Relaxed structures from a DFT study of IrF adsorbed on Ir(111) precovered with 3.9 CO per nm²

They can include metastable forms and reference structures, such as a clean host or a free molecule. Learned potentials proposed many of the starting structures, and made any amorphous part.

A slab (C4FIr97O4), relaxed in rev-vdW-DF2 with the first 64 atoms held:
106
Lattice="10.9144 0 0 -5.4572 9.4522 0 0 0 27.5" pbc="T T F"
Ir 1.364 0.788 6
Ir 4.093 0.788 6
Ir 6.822 0.788 6
Ir 9.55 0.788 6
Ir 0 3.151 6
Ir 2.729 3.151 6
Ir 5.457 3.151 6
Ir 8.186 3.151 6
Ir -1.364 5.514 6
Ir 1.364 5.514 6
Ir 4.093 5.514 6
Ir 6.822 5.514 6
Ir -2.729 7.877 6
Ir 0 7.877 6
Ir 2.729 7.877 6
Ir 5.457 7.877 6
Ir 0 0 8.228
Ir 2.729 0 8.228
Ir 5.457 0 8.228
Ir 8.186 0 8.228
Ir -1.364 2.363 8.228
Ir 1.364 2.363 8.228
Ir 4.093 2.363 8.228
Ir 6.822 2.363 8.228
Ir -2.729 4.726 8.228
Ir 0 4.726 8.228
Ir 2.729 4.726 8.228
Ir 5.457 4.726 8.228
Ir -4.093 7.089 8.228
Ir -1.364 7.089 8.228
Ir 1.364 7.089 8.228
Ir 4.093 7.089 8.228
Ir 0 1.575 10.456
Ir 2.729 1.575 10.456
Ir 5.457 1.575 10.456
Ir 8.186 1.575 10.456
Ir -1.364 3.938 10.456
Ir 1.364 3.938 10.456
Ir 4.093 3.938 10.456
Ir 6.822 3.938 10.456
Ir -2.729 6.301 10.456
Ir 0 6.301 10.456
Ir 2.729 6.301 10.456
Ir 5.457 6.301 10.456
Ir -4.093 8.665 10.456
Ir -1.364 8.665 10.456
Ir 1.364 8.665 10.456
Ir 4.093 8.665 10.456
Ir 1.364 0.788 12.684
Ir 4.093 0.788 12.684
Ir 6.822 0.788 12.684
Ir 9.55 0.788 12.684
Ir 0 3.151 12.684
Ir 2.729 3.151 12.684
Ir 5.457 3.151 12.684
Ir 8.186 3.151 12.684
Ir -1.364 5.514 12.684
Ir 1.364 5.514 12.684
Ir 4.093 5.514 12.684
Ir 6.822 5.514 12.684
Ir -2.729 7.877 12.684
Ir 0 7.877 12.684
Ir 2.729 7.877 12.684
Ir 5.457 7.877 12.684
Ir 0.002 0.001 14.88
Ir 8.186 0.01 14.901
Ir 1.369 2.376 14.906
Ir 4.111 2.368 14.897
Ir 6.825 2.357 14.902
Ir 9.539 2.366 14.932
Ir -2.721 4.723 14.905
Ir 0.002 4.724 14.874
Ir 2.743 4.713 14.927
Ir 5.453 4.73 14.929
Ir -1.352 7.095 14.925
Ir 1.365 7.078 14.916
Ir 4.103 7.07 14.897
Ir 6.824 7.077 14.893
Ir -2.714 9.443 14.901
Ir -0.006 9.451 14.899
Ir 0.029 1.534 17.065
Ir 2.721 1.566 17.056
Ir 5.471 1.562 17.058
Ir -1.411 3.92 17.127
Ir 1.411 3.888 17.121
Ir 6.853 3.93 17.068
Ir -2.734 6.299 17.057
Ir 2.744 6.325 17.07
Ir 0.025 6.356 17.124
Ir 1.383 8.648 17.06
Ir -4.1 8.676 17.06
Ir 4.109 8.664 17.059
Ir 8.198 1.56 17.313
Ir 4.102 3.911 17.297
Ir 5.479 6.326 17.302
Ir -1.361 8.674 17.307
Ir 0.019 4.727 18.976
C 4.095 3.736 19.137
C 5.575 6.475 19.141
C 8.16 1.512 19.157
C -1.376 8.713 19.153
O 8.144 1.489 20.311
O 4.083 3.62 20.286
O 5.641 6.57 20.29
O -1.381 8.728 20.308
F 0.021 4.737 20.847

A slab (C4FIr97O4), relaxed in rev-vdW-DF2 with the first 64 atoms held:
106
Lattice="10.9144 0 0 -5.4572 9.4522 0 0 0 27.5" pbc="T T F"
Ir 1.364 0.788 6
Ir 4.093 0.788 6
Ir 6.822 0.788 6
Ir 9.55 0.788 6
Ir 0 3.151 6
Ir 2.729 3.151 6
Ir 5.457 3.151 6
Ir 8.186 3.151 6
Ir -1.364 5.514 6
Ir 1.364 5.514 6
Ir 4.093 5.514 6
Ir 6.822 5.514 6
Ir -2.729 7.877 6
Ir 0 7.877 6
Ir 2.729 7.877 6
Ir 5.457 7.877 6
Ir 0 0 8.228
Ir 2.729 0 8.228
Ir 5.457 0 8.228
Ir 8.186 0 8.228
Ir -1.364 2.363 8.228
Ir 1.364 2.363 8.228
Ir 4.093 2.363 8.228
Ir 6.822 2.363 8.228
Ir -2.729 4.726 8.228
Ir 0 4.726 8.228
Ir 2.729 4.726 8.228
Ir 5.457 4.726 8.228
Ir -4.093 7.089 8.228
Ir -1.364 7.089 8.228
Ir 1.364 7.089 8.228
Ir 4.093 7.089 8.228
Ir 0 1.575 10.456
Ir 2.729 1.575 10.456
Ir 5.457 1.575 10.456
Ir 8.186 1.575 10.456
Ir -1.364 3.938 10.456
Ir 1.364 3.938 10.456
Ir 4.093 3.938 10.456
Ir 6.822 3.938 10.456
Ir -2.729 6.301 10.456
Ir 0 6.301 10.456
Ir 2.729 6.301 10.456
Ir 5.457 6.301 10.456
Ir -4.093 8.665 10.456
Ir -1.364 8.665 10.456
Ir 1.364 8.665 10.456
Ir 4.093 8.665 10.456
Ir 1.364 0.788 12.684
Ir 4.093 0.788 12.684
Ir 6.822 0.788 12.684
Ir 9.55 0.788 12.684
Ir 0 3.151 12.684
Ir 2.729 3.151 12.684
Ir 5.457 3.151 12.684
Ir 8.186 3.151 12.684
Ir -1.364 5.514 12.684
Ir 1.364 5.514 12.684
Ir 4.093 5.514 12.684
Ir 6.822 5.514 12.684
Ir -2.729 7.877 12.684
Ir 0 7.877 12.684
Ir 2.729 7.877 12.684
Ir 5.457 7.877 12.684
Ir 5.469 0.007 14.907
Ir 8.198 0.001 14.919
Ir 1.362 2.367 14.907
Ir 4.101 2.359 14.899
Ir 6.83 2.361 14.879
Ir 9.555 2.351 14.905
Ir -2.726 4.722 14.909
Ir 0.013 4.731 14.916
Ir 2.716 4.719 14.901
Ir 5.464 4.725 14.908
Ir -4.09 7.109 14.902
Ir -1.359 7.082 14.898
Ir 1.36 7.077 14.895
Ir 4.092 7.099 14.909
Ir -2.738 9.446 14.895
Ir 5.464 9.435 14.927
Ir 5.392 1.536 17.134
Ir -0.002 1.582 17.066
Ir 2.752 1.566 17.053
Ir 8.256 1.551 17.125
Ir -1.357 3.935 17.061
Ir 4.098 3.948 17.065
Ir 6.826 4.013 17.129
Ir -2.73 6.276 17.063
Ir 2.743 6.285 17.063
Ir 5.466 6.278 17.063
Ir 1.357 8.646 17.053
Ir -1.338 8.677 17.051
Ir 1.388 3.909 17.31
Ir -0.006 6.317 17.319
Ir 4.083 8.639 17.302
Ir -4.049 8.654 17.303
Ir 6.825 2.357 18.959
C 1.467 3.75 19.148
C 3.931 8.581 19.142
C -3.858 8.66 19.141
C -0.095 6.466 19.155
O 1.514 3.642 20.297
O -0.157 6.56 20.305
O 3.825 8.553 20.292
O -3.732 8.665 20.289
F 6.813 2.331 20.831

A slab (C4FIr97O4), relaxed in rev-vdW-DF2 with the first 64 atoms held:
106
Lattice="10.9144 0 0 -5.4572 9.4522 0 0 0 27.5" pbc="T T F"
Ir 1.364 0.788 6
Ir 4.093 0.788 6
Ir 6.822 0.788 6
Ir 9.55 0.788 6
Ir 0 3.151 6
Ir 2.729 3.151 6
Ir 5.457 3.151 6
Ir 8.186 3.151 6
Ir -1.364 5.514 6
Ir 1.364 5.514 6
Ir 4.093 5.514 6
Ir 6.822 5.514 6
Ir -2.729 7.877 6
Ir 0 7.877 6
Ir 2.729 7.877 6
Ir 5.457 7.877 6
Ir 0 0 8.228
Ir 2.729 0 8.228
Ir 5.457 0 8.228
Ir 8.186 0 8.228
Ir -1.364 2.363 8.228
Ir 1.364 2.363 8.228
Ir 4.093 2.363 8.228
Ir 6.822 2.363 8.228
Ir -2.729 4.726 8.228
Ir 0 4.726 8.228
Ir 2.729 4.726 8.228
Ir 5.457 4.726 8.228
Ir -4.093 7.089 8.228
Ir -1.364 7.089 8.228
Ir 1.364 7.089 8.228
Ir 4.093 7.089 8.228
Ir 0 1.575 10.456
Ir 2.729 1.575 10.456
Ir 5.457 1.575 10.456
Ir 8.186 1.575 10.456
Ir -1.364 3.938 10.456
Ir 1.364 3.938 10.456
Ir 4.093 3.938 10.456
Ir 6.822 3.938 10.456
Ir -2.729 6.301 10.456
Ir 0 6.301 10.456
Ir 2.729 6.301 10.456
Ir 5.457 6.301 10.456
Ir -4.093 8.665 10.456
Ir -1.364 8.665 10.456
Ir 1.364 8.665 10.456
Ir 4.093 8.665 10.456
Ir 1.364 0.788 12.684
Ir 4.093 0.788 12.684
Ir 6.822 0.788 12.684
Ir 9.55 0.788 12.684
Ir 0 3.151 12.684
Ir 2.729 3.151 12.684
Ir 5.457 3.151 12.684
Ir 8.186 3.151 12.684
Ir -1.364 5.514 12.684
Ir 1.364 5.514 12.684
Ir 4.093 5.514 12.684
Ir 6.822 5.514 12.684
Ir -2.729 7.877 12.684
Ir 0 7.877 12.684
Ir 2.729 7.877 12.684
Ir 5.457 7.877 12.684
Ir 0.013 0.007 14.907
Ir 2.725 0.012 14.903
Ir 5.457 0.006 14.907
Ir 8.197 0.008 14.896
Ir 1.368 2.351 14.927
Ir 4.094 2.356 14.921
Ir 6.826 2.364 14.873
Ir 9.552 2.358 14.922
Ir -2.731 4.731 14.934
Ir 0 4.713 14.882
Ir 2.733 4.726 14.899
Ir 5.467 4.715 14.9
Ir -4.081 7.093 14.907
Ir -1.372 7.083 14.903
Ir 1.377 7.083 14.896
Ir 4.087 7.081 14.912
Ir 5.439 1.528 17.115
Ir 8.232 1.525 17.116
Ir -1.321 3.952 17.07
Ir 1.36 3.959 17.069
Ir 4.094 3.951 17.059
Ir 6.813 3.996 17.127
Ir 0.017 6.291 17.063
Ir 5.471 6.294 17.066
Ir -4.089 8.645 17.065
Ir 1.372 8.64 17.059
Ir -1.336 8.653 17.062
Ir 4.096 8.655 17.062
Ir -0.004 1.567 17.306
Ir 2.757 1.563 17.299
Ir -2.709 6.301 17.31
Ir 2.738 6.296 17.319
Ir 6.843 2.369 18.975
C -0.148 1.565 19.146
C 2.918 1.571 19.14
C 2.746 6.288 19.163
C -2.683 6.352 19.154
O -0.256 1.569 20.296
O 3.036 1.581 20.289
O 2.752 6.283 20.318
O -2.67 6.373 20.309
F 6.866 2.409 20.844

A slab (C4Ir96O4), relaxed in rev-vdW-DF2 with the first 64 atoms held:
104
Lattice="10.9144 0 0 -5.4572 9.4522 0 0 0 27.5" pbc="T T F"
Ir 1.364 0.788 6
Ir 4.093 0.788 6
Ir 6.822 0.788 6
Ir 9.55 0.788 6
Ir 0 3.151 6
Ir 2.729 3.151 6
Ir 5.457 3.151 6
Ir 8.186 3.151 6
Ir -1.364 5.514 6
Ir 1.364 5.514 6
Ir 4.093 5.514 6
Ir 6.822 5.514 6
Ir -2.729 7.877 6
Ir 0 7.877 6
Ir 2.729 7.877 6
Ir 5.457 7.877 6
Ir 0 0 8.228
Ir 2.729 0 8.228
Ir 5.457 0 8.228
Ir 8.186 0 8.228
Ir -1.364 2.363 8.228
Ir 1.364 2.363 8.228
Ir 4.093 2.363 8.228
Ir 6.822 2.363 8.228
Ir -2.729 4.726 8.228
Ir 0 4.726 8.228
Ir 2.729 4.726 8.228
Ir 5.457 4.726 8.228
Ir -4.093 7.089 8.228
Ir -1.364 7.089 8.228
Ir 1.364 7.089 8.228
Ir 4.093 7.089 8.228
Ir 0 1.575 10.456
Ir 2.729 1.575 10.456
Ir 5.457 1.575 10.456
Ir 8.186 1.575 10.456
Ir -1.364 3.938 10.456
Ir 1.364 3.938 10.456
Ir 4.093 3.938 10.456
Ir 6.822 3.938 10.456
Ir -2.729 6.301 10.456
Ir 0 6.301 10.456
Ir 2.729 6.301 10.456
Ir 5.457 6.301 10.456
Ir -4.093 8.665 10.456
Ir -1.364 8.665 10.456
Ir 1.364 8.665 10.456
Ir 4.093 8.665 10.456
Ir 1.364 0.788 12.684
Ir 4.093 0.788 12.684
Ir 6.822 0.788 12.684
Ir 9.55 0.788 12.684
Ir 0 3.151 12.684
Ir 2.729 3.151 12.684
Ir 5.457 3.151 12.684
Ir 8.186 3.151 12.684
Ir -1.364 5.514 12.684
Ir 1.364 5.514 12.684
Ir 4.093 5.514 12.684
Ir 6.822 5.514 12.684
Ir -2.729 7.877 12.684
Ir 0 7.877 12.684
Ir 2.729 7.877 12.684
Ir 5.457 7.877 12.684
Ir -1.345 2.356 14.894
Ir 1.364 2.363 14.907
Ir 4.084 2.361 14.884
Ir 6.829 2.358 14.886
Ir -2.714 4.734 14.893
Ir 0.017 4.733 14.929
Ir 2.713 4.723 14.91
Ir 5.455 4.738 14.896
Ir -4.09 7.109 14.91
Ir -1.359 7.082 14.9
Ir 1.363 7.069 14.908
Ir 4.093 7.099 14.915
Ir -2.74 9.445 14.904
Ir 0.005 9.441 14.891
Ir 2.742 9.44 14.901
Ir 5.461 9.437 14.934
Ir -0.015 1.59 17.068
Ir 2.773 1.567 17.056
Ir 5.471 1.58 17.067
Ir 8.178 1.595 17.068
Ir -1.386 3.919 17.066
Ir 4.136 3.927 17.069
Ir 6.832 3.925 17.066
Ir -2.735 6.264 17.066
Ir 2.752 6.286 17.066
Ir 5.473 6.261 17.067
Ir -1.332 8.686 17.054
Ir 1.355 8.679 17.054
Ir 1.396 3.905 17.301
Ir -0.004 6.32 17.308
Ir -4.054 8.657 17.293
Ir 4.072 8.66 17.299
C 1.48 3.754 19.138
C -0.097 6.464 19.145
C -3.876 8.666 19.131
C 3.899 8.657 19.137
O 1.532 3.655 20.289
O -0.158 6.554 20.296
O -3.762 8.674 20.281
O 3.787 8.657 20.287
